Relaxed crystal structures

ScHf6N8 (Fm-3m), relaxed in revTPSS:
{"group": "Fm-3m", "cell": {"a": 8.966}, "sites": [["Sc", "4a", 0, 0, 0], ["Hf", "24d", 0, 0.25, 0.25], ["N", "8c", 0.25, 0.25, 0.25], ["N", "24e", 0.2434, 0, 0]]}
